Relaxed surfaces of CsTe14Nd12 (Pmm2)

Miller indices refer to the conventional cell with roughly a = 4.5 Å, b = 27.6 Å, c = 7.8 Å. A slab's termination, or an adsorbate's site, needn't be the most stable one. Unless it was free, the lattice is the bulk crystal's, which may come from another functional.

A (010) slab (2 Cs, 24 Nd and 28 Te atoms), relaxed in r2SCAN+rVV10:
54
Lattice="7.7172 0 0 0 8.9776 0 0 0 44.0207" pbc="T T F"
Cs 5.106 0 8.445
Te 7.693 4.489 10.93
Te 0.022 0 10.95
Te 3.823 2.262 10.959
Te 3.823 6.715 10.959
Nd 2.575 0 12.707
Nd 6.43 2.263 12.656
Nd 2.529 4.489 12.672
Nd 6.43 6.715 12.656
Te 5.159 0 14.608
Te 1.278 2.243 14.612
Te 5.13 4.489 14.605
Te 1.278 6.734 14.612
Nd 0.007 0 16.516
Nd 3.858 2.241 16.513
Nd 0.002 4.489 16.505
Nd 3.858 6.737 16.513
Te 2.586 0 18.285
Te 6.441 2.246 18.283
Te 2.581 4.489 18.28
Te 6.441 6.731 18.283
Nd 5.164 0 20.045
Nd 1.307 2.241 20.043
Nd 5.157 4.489 20.043
Nd 1.307 6.736 20.043
Te 0.025 0 22.013
Te 3.884 2.244 22.01
Te 0.025 4.489 22.007
Te 3.884 6.733 22.01
Nd 5.157 0 23.978
Nd 1.307 2.247 23.978
Nd 5.164 4.489 23.976
Nd 1.307 6.73 23.978
Te 2.581 0 25.741
Te 6.441 2.243 25.738
Te 2.586 4.489 25.736
Te 6.441 6.735 25.738
Nd 0.002 0 27.516
Nd 3.858 2.248 27.508
Nd 0.007 4.489 27.505
Nd 3.858 6.73 27.508
Te 5.13 0 29.416
Te 1.278 2.245 29.409
Te 5.159 4.489 29.413
Te 1.278 6.732 29.409
Nd 2.529 0 31.349
Nd 2.575 4.489 31.314
Nd 6.43 2.226 31.364
Nd 6.43 6.752 31.364
Te 7.693 0 33.091
Te 3.823 2.227 33.062
Te 0.022 4.489 33.071
Te 3.823 6.751 33.062
Cs 5.106 4.489 35.576

A (001) slab (2 Cs, 24 Nd and 28 Te atoms), relaxed in r2SCAN+rVV10 with the first 35 atoms held:
54
Lattice="4.4888 0 0 0 27.6407 0 0 0 35.6476" pbc="T T F"
Nd 2.244 1.966 13.331
Te 2.244 7.389 13.301
Te 2.244 20.252 13.301
Nd 2.244 25.675 13.331
Te 0 3.725 14.604
Nd 0 9.308 14.569
Nd 0 18.332 14.569
Te 0 23.916 14.604
Te 2.244 11.037 15.845
Te 2.244 16.604 15.845
Te 2.244 0 15.907
Nd 2.244 5.489 15.881
Nd 2.244 22.152 15.881
Cs 0 13.82 17.113
Nd 0 1.966 17.183
Te 0 7.397 17.164
Te 0 20.243 17.164
Nd 0 25.675 17.183
Te 2.244 3.723 18.464
Nd 2.244 9.343 18.456
Nd 2.244 18.297 18.456
Te 2.244 23.918 18.464
Nd 0 5.495 19.742
Te 0 11.058 19.74
Te 0 16.583 19.74
Nd 0 22.146 19.742
Te 0 0 19.766
Nd 2.244 1.966 21.048
Te 2.244 7.389 21.018
Te 2.244 20.252 21.018
Nd 2.244 25.675 21.048
Te 0 3.725 22.321
Nd 0 9.308 22.286
Nd 0 18.332 22.286
Te 0 23.916 22.321
Te 2.244 0 8.506
Nd 0 1.858 9.818
Nd 0 25.783 9.818
Te 2.244 3.912 10.601
Te 2.244 23.728 10.601
Nd 0 5.433 12.178
Nd 0 22.207 12.178
Te 0 0 12.262
Nd 2.244 5.6 23.412
Nd 2.244 22.04 23.412
Te 2.244 11.06 23.548
Te 2.244 16.58 23.548
Te 0 7.256 24.926
Te 0 20.385 24.926
Cs 0 13.82 25.314
Nd 2.244 9.392 26.128
Nd 2.244 18.249 26.128
Te 0 10.7 27.6
Te 0 16.941 27.6

A (201) slab (5 Cs, 60 Nd and 70 Te atoms), relaxed in r2SCAN+rVV10 with the first 81 atoms held:
135
Lattice="16.074 0 0 0 27.6407 0 0 0 31.1292" pbc="T T F"
Nd 3.707 1.966 12.52
Te 3.726 7.397 12.514
Cs 3.775 13.82 12.5
Te 3.726 20.243 12.514
Nd 3.707 25.675 12.52
Te 10.515 3.723 12.878
Nd 10.522 9.343 12.875
Nd 10.522 18.297 12.875
Te 10.515 23.918 12.878
Te 1.227 0 13.241
Nd 1.251 5.495 13.234
Te 1.252 11.058 13.234
Te 1.252 16.583 13.234
Nd 1.251 22.146 13.234
Nd 8.033 1.966 13.599
Te 8.062 7.389 13.591
Te 8.062 20.252 13.591
Nd 8.033 25.675 13.599
Nd 14.882 9.308 13.945
Nd 14.882 18.332 13.945
Te 14.848 3.725 13.955
Te 14.848 23.916 13.955
Te 5.559 0 14.319
Nd 5.584 5.489 14.311
Te 5.62 11.037 14.301
Te 5.62 16.604 14.301
Nd 5.584 22.152 14.311
Nd 12.371 1.966 14.675
Te 12.39 7.397 14.67
Cs 12.439 13.82 14.655
Te 12.39 20.243 14.67
Nd 12.371 25.675 14.675
Te 3.105 3.723 15.033
Nd 3.112 9.343 15.031
Nd 3.112 18.297 15.031
Te 3.105 23.918 15.033
Te 9.891 0 15.396
Nd 9.914 5.495 15.39
Te 9.916 11.058 15.389
Te 9.916 16.583 15.389
Nd 9.914 22.146 15.39
Te 0.652 7.389 15.746
Te 0.652 20.252 15.746
Nd 0.623 1.966 15.754
Nd 0.623 25.675 15.754
Te 7.438 3.725 16.11
Nd 7.471 9.308 16.1
Nd 7.471 18.332 16.1
Te 7.438 23.916 16.11
Te 14.223 0 16.474
Nd 14.248 5.489 16.467
Te 14.283 11.037 16.456
Te 14.283 16.604 16.456
Nd 14.248 22.152 16.467
Nd 4.961 1.966 16.83
Te 4.98 7.397 16.825
Cs 5.029 13.82 16.81
Te 4.98 20.243 16.825
Nd 4.961 25.675 16.83
Te 11.768 3.723 17.188
Nd 11.776 9.343 17.186
Nd 11.776 18.297 17.186
Te 11.768 23.918 17.188
Nd 2.504 5.495 17.545
Te 2.505 11.058 17.544
Te 2.505 16.583 17.544
Nd 2.504 22.146 17.545
Te 2.481 0 17.551
Nd 9.287 1.966 17.909
Te 9.316 7.389 17.901
Te 9.316 20.252 17.901
Nd 9.287 25.675 17.909
Te 0.027 3.725 18.265
Nd 0.061 9.308 18.255
Nd 0.061 18.332 18.255
Te 0.027 23.916 18.265
Te 6.813 0 18.629
Nd 6.838 5.489 18.622
Te 6.873 11.037 18.611
Te 6.873 16.604 18.611
Nd 6.838 22.152 18.622
Te 15.964 10.356 8.55
Te 15.964 17.285 8.55
Cs 1.716 13.82 8.563
Nd 13.658 9.068 9.948
Te 4.243 10.935 9.863
Te 4.243 16.706 9.863
Nd 13.658 18.573 9.948
Te 11.161 7.189 10.266
Te 11.161 20.452 10.266
Cs 10.397 13.82 10.655
Nd 1.812 9.385 10.754
Te 8.705 10.539 10.756
Te 8.705 17.101 10.756
Nd 1.812 18.256 10.754
Nd 8.746 5.511 11.351
Te 15.528 7.21 11.4
Te 15.528 20.431 11.4
Nd 8.746 22.13 11.351
Te 6.185 3.685 11.617
Te 6.185 23.955 11.617
Nd 6.086 9.479 11.768
Nd 6.086 18.162 11.768
Te 13.024 11.08 12.093
Te 13.024 16.56 12.093
Nd 12.936 5.603 12.336
Nd 12.936 22.038 12.336
Nd 13.668 1.987 19.019
Nd 13.668 25.654 19.019
Te 13.546 7.603 19.062
Nd 4.417 9.33 19.07
Nd 4.417 18.31 19.07
Te 13.546 20.038 19.062
Te 11.219 0 19.47
Te 4.343 3.808 19.505
Nd 11.233 5.466 19.539
Nd 11.233 22.175 19.539
Te 4.343 23.832 19.505
Nd 1.935 1.837 19.95
Nd 1.935 25.803 19.95
Te 1.904 7.484 20.158
Te 1.904 20.157 20.158
Nd 15.392 5.668 20.419
Nd 15.392 21.972 20.419
Te 8.646 3.971 20.575
Te 8.646 23.669 20.575
Te 15.536 0 20.711
Nd 6.347 1.864 20.982
Nd 6.347 25.777 20.982
Te 13.108 3.866 21.612
Te 13.108 23.774 21.612
Te 3.842 0 21.74
Nd 10.594 2.003 21.695
Nd 10.594 25.638 21.695
Te 8.337 0 22.698

A (113) slab (5 Cs, 60 Nd and 70 Te atoms), relaxed in r2SCAN+rVV10 with the first 57 atoms held:
135
Lattice="15.5209 0 0 3.8946 27.7307 0 0 0 29.4577" pbc="T T F"
Cs 6.426 13.6 12.369
Te 11.627 16.35 12.639
Te 3.848 16.373 12.609
Nd 9.041 18.058 12.779
Nd 16.787 18.095 12.757
Te 6.451 19.998 12.93
Te 14.21 20.007 12.927
Nd 3.866 21.9 13.087
Nd 11.628 21.894 13.088
Te 9.045 23.66 13.238
Te 16.805 23.658 13.237
Nd 6.461 25.411 13.384
Nd 14.225 25.41 13.389
Te 3.879 27.369 13.551
Te 11.64 27.369 13.551
Nd 2.567 1.599 13.701
Nd 10.33 1.599 13.706
Te 5.15 3.351 13.837
Te 12.91 3.353 13.836
Nd 7.733 5.118 13.973
Nd 15.493 5.112 13.97
Te 2.557 7.014 14.121
Te 10.315 7.006 14.116
Nd 12.893 8.921 14.255
Nd 5.147 8.954 14.283
Te 15.475 10.644 14.385
Te 7.733 10.662 14.419
Cs 2.531 13.42 14.594
Te 15.475 16.193 14.833
Te 7.733 16.17 14.864
Nd 5.147 17.878 15.004
Nd 12.893 17.915 14.982
Te 10.315 19.827 15.152
Te 18.078 19.819 15.155
Nd 7.733 21.714 15.313
Nd 15.493 21.721 15.312
Te 5.15 23.48 15.463
Te 12.91 23.478 15.461
Nd 10.33 25.23 15.614
Nd 18.087 25.231 15.609
Te 7.745 27.19 15.776
Te 15.506 27.19 15.776
Nd 6.435 1.419 15.931
Nd 14.193 1.419 15.925
Te 1.256 3.171 16.062
Te 9.016 3.173 16.061
Nd 3.839 4.938 16.197
Nd 11.598 4.932 16.195
Te 6.42 6.827 16.341
Te 14.183 6.835 16.346
Nd 8.998 8.741 16.48
Nd 1.252 8.774 16.508
Te 3.838 10.483 16.644
Te 11.58 10.465 16.61
Cs 14.158 13.24 16.818
Te 3.838 15.99 17.089
Te 11.58 16.013 17.058
Te 3.889 17.705 7.755
Te 14.131 20.454 8.414
Nd 16.734 18.64 8.613
Te 9.114 24.043 8.638
Nd 11.617 22.226 9.029
Te 5.224 3.714 9.242
Te 4.143 27.723 9.205
Te 15.512 10.161 9.417
Nd 6.632 25.757 9.391
Te 10.259 7.289 9.561
Nd 2.738 1.902 9.704
Nd 7.731 5.454 9.922
Nd 12.837 9.072 10.098
Te 15.428 16.578 10.366
Te 7.723 16.757 10.375
Nd 5.094 18.181 10.487
Nd 12.929 18.379 10.707
Te 10.263 20.139 10.69
Te 18.078 20.323 10.721
Nd 7.831 22.188 10.944
Te 5.084 23.705 10.902
Te 13.048 24.03 10.908
Nd 15.375 21.977 10.975
Nd 10.331 25.468 11.248
Nd 18.238 25.718 11.245
Te 15.631 27.543 11.41
Nd 14.345 1.64 11.541
Te 9.161 3.362 11.476
Te 1.193 3.684 11.525
Te 7.925 27.534 11.536
Nd 6.443 1.885 11.586
Nd 3.942 5.179 11.809
Nd 11.486 5.389 11.867
Te 14.198 7.062 11.887
Te 6.352 7.246 11.887
Nd 16.729 9.216 12.005
Nd 9.057 8.88 12.142
Te 3.85 10.691 12.129
Te 11.491 10.812 12.151
Cs 8.978 13.229 17.118
Nd 16.826 17.962 17.113
Nd 8.998 17.59 17.222
Te 14.11 19.553 17.405
Te 6.496 19.761 17.4
Nd 3.71 21.374 17.452
Nd 11.728 21.638 17.471
Nd 6.6 25.17 17.74
Te 8.965 23.117 17.787
Te 16.923 23.443 17.807
Nd 14.193 24.922 17.753
Te 11.791 27.025 17.778
Te 4 27.016 17.889
Nd 2.698 1.132 18.039
Nd 10.287 1.372 18.091
Nd 7.814 4.663 18.335
Te 13.011 2.815 18.385
Te 5.058 3.151 18.417
Nd 15.31 4.908 18.353
Te 2.535 6.521 18.568
Te 10.198 6.715 18.599
Nd 12.883 8.349 18.575
Nd 5.051 8.611 18.727
Te 7.681 10.075 18.943
Te 15.334 10.308 18.882
Nd 5.082 17.797 19.131
Nd 15.522 21.334 19.362
Cs 5.11 12.886 19.598
Te 7.585 16.17 19.582
Nd 10.52 24.909 19.591
Te 18.013 19.469 19.756
Nd 6.616 1.092 19.905
Te 12.998 23.067 20.074
Te 8.03 26.837 20.086
Nd 11.615 4.659 20.254
Nd 16.678 8.256 20.602
Te 9.089 2.836 20.675
Te 14.112 6.436 20.926
Te 3.765 9.555 21.328

A (102) slab (4 Cs, 48 Nd and 56 Te atoms), relaxed in r2SCAN+rVV10 with the first 50 atoms held:
108
Lattice="11.8386 0 0 0 27.6407 0 0 0 30.0966" pbc="T T F"
Nd 10.99 1.966 12.637
Te 10.97 7.389 12.615
Te 10.97 20.252 12.615
Nd 10.99 25.675 12.637
Te 8.452 0 13.128
Nd 8.437 5.495 13.11
Te 8.436 11.058 13.109
Te 8.436 16.583 13.109
Nd 8.437 22.146 13.11
Te 5.901 3.723 13.604
Nd 5.896 9.343 13.598
Nd 5.896 18.297 13.598
Te 5.901 23.918 13.604
Cs 3.319 13.82 14.042
Nd 3.365 1.966 14.096
Te 3.352 7.397 14.081
Te 3.352 20.243 14.081
Nd 3.365 25.675 14.096
Te 0.79 11.037 14.544
Te 0.79 16.604 14.544
Te 0.831 0 14.591
Nd 0.814 5.489 14.571
Nd 0.814 22.152 14.571
Nd 10.095 9.308 15.039
Nd 10.095 18.332 15.039
Te 10.118 3.725 15.066
Te 10.118 23.916 15.066
Te 7.566 7.389 15.541
Te 7.566 20.252 15.541
Nd 7.586 1.966 15.563
Nd 7.586 25.675 15.563
Nd 5.033 5.495 16.036
Te 5.032 11.058 16.035
Te 5.032 16.583 16.035
Nd 5.033 22.146 16.036
Te 5.048 0 16.054
Te 2.497 3.723 16.53
Nd 2.492 9.343 16.524
Nd 2.492 18.297 16.524
Te 2.497 23.918 16.53
Nd 11.799 1.966 17.022
Te 11.787 7.397 17.007
Cs 11.753 13.82 16.968
Te 11.787 20.243 17.007
Nd 11.799 25.675 17.022
Te 9.266 0 17.517
Nd 9.249 5.489 17.498
Te 9.225 11.037 17.47
Te 9.225 16.604 17.47
Nd 9.249 22.152 17.498
Cs 10.163 13.82 8.396
Te 7.414 10.723 8.51
Te 7.414 16.917 8.51
Nd 5.048 9.139 9.512
Nd 5.048 18.502 9.512
Te 2.542 7.216 9.59
Te 2.542 20.424 9.59
Te 11.756 10.678 9.825
Te 11.756 16.963 9.825
Te 9.336 3.683 10.511
Nd 0.081 5.471 10.507
Nd 0.081 22.17 10.507
Te 9.336 23.958 10.511
Nd 9.158 9.414 10.678
Nd 9.158 18.227 10.678
Cs 6.729 13.82 10.935
Te 6.762 7.27 11.125
Te 6.762 20.371 11.125
Nd 6.894 1.956 11.414
Nd 6.894 25.685 11.414
Te 4.143 11.06 11.619
Te 4.143 16.581 11.619
Te 4.417 0 11.702
Nd 4.126 5.591 11.798
Nd 4.126 22.05 11.798
Te 1.761 3.552 12.024
Nd 1.542 9.328 11.97
Nd 1.542 18.312 11.97
Te 1.761 24.089 12.024
Nd 6.734 9.152 17.812
Nd 6.734 18.489 17.812
Te 6.779 3.672 17.98
Te 6.779 23.968 17.98
Te 4.128 7.462 18.478
Te 4.128 20.179 18.478
Nd 4.25 1.995 18.572
Nd 4.25 25.646 18.572
Te 1.758 0 18.742
Nd 1.72 5.435 18.845
Nd 1.72 22.205 18.845
Te 1.55 10.7 19.148
Te 1.55 16.941 19.148
Nd 10.818 9.214 19.195
Nd 10.818 18.427 19.195
Te 10.908 3.898 19.566
Te 10.908 23.743 19.566
Nd 8.572 1.834 19.857
Nd 8.572 25.807 19.857
Te 8.325 7.406 20.043
Te 8.325 20.235 20.043
Nd 5.783 5.556 20.071
Nd 5.783 22.085 20.071
Te 6.009 0 20.365
Nd 0.897 1.971 20.92
Nd 0.897 25.67 20.92
Te 3.386 3.839 21.076
Te 3.386 23.802 21.076
Te 10.384 0 21.754

A (211) slab (5 Cs, 60 Nd and 70 Te atoms), relaxed in r2SCAN+rVV10 with the first 81 atoms held:
135
Lattice="16.074 0 0 -7.4102 27.7246 0 0 0 31.2124" pbc="T T F"
Nd 3.707 2.239 12.482
Te 1.252 11.359 12.487
Nd -1.192 18.667 12.63
Te 10.515 4.019 12.702
Nd 5.584 22.504 12.699
Nd -3.703 26.044 12.788
Nd 1.251 5.813 12.92
Te 8.062 7.73 13.128
Te 5.62 16.972 13.12
Te -3.684 20.629 13.204
Nd -1.192 9.671 13.332
Te 3.105 24.321 13.281
Te 1.227 0.336 13.354
Nd 8.033 2.324 13.558
Te 5.62 11.422 13.553
Cs -3.635 14.224 13.689
Nd 3.112 18.717 13.715
Te 14.848 4.105 13.776
Nd 9.914 22.581 13.774
Nd 0.623 26.128 13.864
Nd 5.584 5.891 13.994
Te 12.39 7.822 14.203
Te 9.916 17.036 14.206
Te 0.652 20.721 14.277
Te 5.559 0.419 14.428
Nd 3.112 9.79 14.411
Te 7.438 24.402 14.355
Nd 12.371 2.407 14.631
Te 9.916 11.527 14.636
Nd 7.471 18.835 14.779
Nd -1.826 22.671 14.847
Te 3.105 4.186 14.85
Nd 4.961 26.212 14.936
Nd 9.914 5.981 15.069
Te 0.652 7.897 15.277
Te -1.791 17.139 15.269
Te 4.98 20.796 15.353
Te -4.306 24.488 15.429
Te 9.891 0.503 15.502
Nd 7.471 9.838 15.48
Nd 0.623 2.491 15.707
Te -1.791 11.589 15.701
Cs 5.029 14.392 15.838
Te 7.438 4.272 15.924
Nd -4.298 18.884 15.864
Nd 2.504 22.749 15.923
Nd -6.787 26.295 16.012
Nd 14.248 6.058 16.143
Te 4.98 7.989 16.351
Te 2.505 17.203 16.355
Te 9.316 20.888 16.425
Te 0.027 24.569 16.503
Te 14.223 0.587 16.577
Nd 11.776 9.957 16.56
Nd 4.961 2.575 16.779
Te 2.505 11.694 16.784
Nd 0.061 19.002 16.928
Te 11.768 4.354 16.999
Nd 6.838 22.839 16.996
Nd -2.449 26.379 17.085
Nd 2.504 6.148 17.217
Te 9.316 8.065 17.425
Te 6.873 17.307 17.417
Te -2.43 20.964 17.501
Nd 0.061 10.006 17.629
Te 4.358 24.656 17.578
Te 2.481 0.671 17.651
Te 6.873 11.757 17.85
Nd 9.287 2.659 17.855
Cs -2.381 14.559 17.987
Nd 4.366 19.052 18.013
Te 0.027 4.44 18.073
Nd -4.906 22.916 18.071
Nd 1.877 26.463 18.161
Nd 6.838 6.226 18.291
Te 13.643 8.157 18.5
Te 11.169 17.371 18.503
Te 1.906 21.056 18.574
Te 6.813 0.754 18.725
Nd 4.366 10.125 18.709
Te 8.691 24.737 18.652
Te -0.107 10.065 7.79
Te 4.289 10.845 9.078
Nd -2.417 9.093 9.334
Cs 10.576 14.155 9.545
Te 8.566 17.405 9.483
Te 11.126 7.263 9.827
Nd 1.808 9.503 10.094
Te 8.674 10.866 10.08
Nd 6.256 18.779 10.786
Te -3.072 17.01 10.864
Te 3.74 20.661 10.92
Nd 8.726 5.657 11.048
Te -0.565 7.387 10.99
Nd 6.104 9.671 11.139
Cs 3.574 14.063 11.136
Te 13.02 11.263 11.337
Te 6.177 3.87 11.45
Nd 10.512 18.523 11.611
Te 1.323 17.237 11.792
Nd 1.329 22.431 11.887
Nd 12.926 5.843 12.026
Te 3.719 7.605 11.979
Te -1.23 24.263 12.018
Nd 10.454 9.616 12.129
Te 8.14 20.743 12.054
Nd 8.723 19.346 18.91
Nd 13.669 2.76 18.968
Nd -0.539 23.03 18.987
Nd 11.219 6.245 19.221
Te 4.338 4.619 19.299
Nd 6.257 26.528 19.284
Te 11.215 0.818 19.566
Te 1.882 8.344 19.729
Te -0.645 17.718 19.704
Te 6.115 20.967 19.733
Nd 1.926 2.696 19.904
Nd -3.154 19.324 19.912
Te -3.05 24.742 19.873
Nd 3.799 23.115 20.059
Nd -0.629 6.458 20.154
Nd -5.47 26.736 20.181
Te 8.627 4.861 20.368
Te 15.541 0.908 20.802
Nd 6.331 2.795 20.926
Te -5.566 21.213 20.854
Te 1.197 24.663 20.941
Nd 7.932 23.014 20.964
Nd -1.078 26.807 21.211
Te 13.095 4.81 21.424
Nd 10.573 2.978 21.632
Te 3.828 0.994 21.829
Nd 3.137 26.718 21.928
Te 5.651 24.876 22.018
Te 8.309 1.069 22.79
